Relaxed surfaces of WTi2N4 (Cmmm)

Miller indices refer to the conventional cell with roughly a = 6.0 Å, b = 8.2 Å, c = 2.9 Å. A slab's termination, or an adsorbate's site, needn't be the most stable one. Unless it was free, the lattice is the bulk crystal's, which may come from another functional.

A (201) slab (16 N, 8 Ti and 4 W atoms), relaxed in RPBE:
28
Lattice="6.0053 0 0 0.0538 6.0051 0 0 0 21.3029" pbc="T T F"
N 4.381 4.342 7.14
N 1.568 1.554 7.402
N 4.384 1.519 7.5
N 1.558 4.371 7.5
Ti 3.034 0.052 7.593
Ti 0.08 3.033 7.593
W 3.1 3.072 7.626
W 1.453 1.44 9.523
N 2.98 2.953 9.501
N 0.01 0.01 9.646
N 6.006 3.012 9.56
N 3.065 5.979 9.56
Ti 4.579 1.437 9.666
Ti 1.478 4.566 9.666
Ti 2.934 0.057 11.637
Ti 0.084 2.933 11.637
N 1.498 1.484 11.656
N 4.502 1.521 11.743
N 1.561 4.488 11.743
W 0.055 0.055 11.78
N 4.587 4.546 11.802
Ti 4.479 1.442 13.71
W 4.467 4.427 13.677
Ti 1.482 4.466 13.71
N 6.009 3.129 13.803
N 3.183 5.981 13.803
N 5.998 5.945 13.901
N 3.186 3.157 14.163

A (201) slab with N added as an adsorbate (17 N, 8 Ti and 4 W atoms), relaxed in RPBE with the first 14 atoms held:
29
Lattice="6.0053 0 0 0.0538 6.0051 0 0 0 21.3029" pbc="T T F"
N 4.381 4.342 5.89
N 4.384 1.519 6.25
N 1.568 1.554 6.152
N 1.558 4.371 6.25
Ti 3.034 0.052 6.343
Ti 0.08 3.033 6.343
W 3.1 3.072 6.376
W 1.453 1.44 8.273
N 2.98 2.953 8.251
N 6.006 3.012 8.31
N 3.065 5.979 8.31
N 0.01 0.01 8.396
Ti 4.579 1.437 8.416
Ti 1.478 4.566 8.416
Ti 2.932 0.052 10.378
N 1.51 1.496 10.369
Ti 0.079 2.931 10.378
N 4.514 1.506 10.489
N 1.547 4.5 10.489
N 4.635 4.594 10.561
W 0.05 0.05 10.658
Ti 4.371 1.628 12.471
Ti 1.667 4.356 12.471
W 4.519 4.479 12.482
N 0.066 0.065 12.581
N 5.951 3.064 12.57
N 3.117 5.923 12.57
N 3.137 3.109 12.76
N 5.786 5.734 13.77

A (201) slab with N added as an adsorbate (17 N, 8 Ti and 4 W atoms), relaxed in RPBE with the first 14 atoms held:
29
Lattice="6.0053 0 0 0.0538 6.0051 0 0 0 21.3029" pbc="T T F"
N 4.381 4.342 5.89
N 4.384 1.519 6.25
N 1.568 1.554 6.152
N 1.558 4.371 6.25
Ti 3.034 0.052 6.343
Ti 0.08 3.033 6.343
W 3.1 3.072 6.376
W 1.453 1.44 8.273
N 2.98 2.953 8.251
N 6.006 3.012 8.31
N 3.065 5.979 8.31
N 0.01 0.01 8.396
Ti 4.579 1.437 8.416
Ti 1.478 4.566 8.416
Ti 2.948 0.042 10.373
N 1.52 1.5 10.371
Ti 0.077 2.918 10.365
N 4.509 1.514 10.462
N 1.525 4.499 10.507
N 4.601 4.638 10.6
W 0.074 0.044 10.682
Ti 4.291 1.73 12.407
N 5.944 3.029 12.514
Ti 1.458 4.273 12.528
W 4.465 4.548 12.532
N 0.122 0.052 12.618
N 3.214 0.046 12.653
N 3.118 3.197 12.86
N 6.009 5.476 13.77

A (201) slab with N added as an adsorbate (17 N, 8 Ti and 4 W atoms), relaxed in RPBE with the first 14 atoms held:
29
Lattice="6.0053 0 0 0.0538 6.0051 0 0 0 21.3029" pbc="T T F"
N 4.381 4.342 5.89
N 4.384 1.519 6.25
N 1.568 1.554 6.152
N 1.558 4.371 6.25
Ti 3.034 0.052 6.343
Ti 0.08 3.033 6.343
W 3.1 3.072 6.376
W 1.453 1.44 8.273
N 2.98 2.953 8.251
N 6.006 3.012 8.31
N 3.065 5.979 8.31
N 0.01 0.01 8.396
Ti 4.579 1.437 8.416
Ti 1.478 4.566 8.416
N 1.462 1.443 10.319
Ti 5.864 3.155 10.444
N 4.682 4.653 10.446
N 4.539 1.512 10.54
N 1.54 4.511 10.542
Ti 3.224 5.883 10.521
W 0.125 0.105 10.714
Ti 1.546 4.252 12.543
N 3.205 0.018 12.569
Ti 4.286 1.728 12.56
N 5.935 3.132 12.598
N 0.134 5.903 12.571
N 3.136 3.158 12.952
W 4.56 4.631 13.251
N 4.72 4.827 14.943

A (201) slab with N added as an adsorbate (17 N, 8 Ti and 4 W atoms), relaxed in RPBE with the first 14 atoms held:
29
Lattice="6.0053 0 0 0.0538 6.0051 0 0 0 21.3029" pbc="T T F"
N 4.381 4.342 5.89
N 4.384 1.519 6.25
N 1.568 1.554 6.152
N 1.558 4.371 6.25
Ti 3.034 0.052 6.343
Ti 0.08 3.033 6.343
W 3.1 3.072 6.376
W 1.453 1.44 8.273
N 2.98 2.953 8.251
N 6.006 3.012 8.31
N 3.065 5.979 8.31
N 0.01 0.01 8.396
Ti 4.579 1.437 8.416
Ti 1.478 4.566 8.416
Ti 2.944 0.09 10.449
N 1.483 1.47 10.413
Ti 0.116 2.943 10.447
W 0.01 0.009 10.48
N 4.542 1.54 10.492
N 1.581 4.527 10.492
N 4.582 4.542 10.658
N 3.147 0.152 12.476
Ti 4.59 1.387 12.514
N 0.179 3.145 12.476
Ti 1.427 4.576 12.514
W 4.514 4.475 12.557
N 5.954 5.901 12.738
N 3.82 2.873 13.639
N 2.907 3.793 13.638
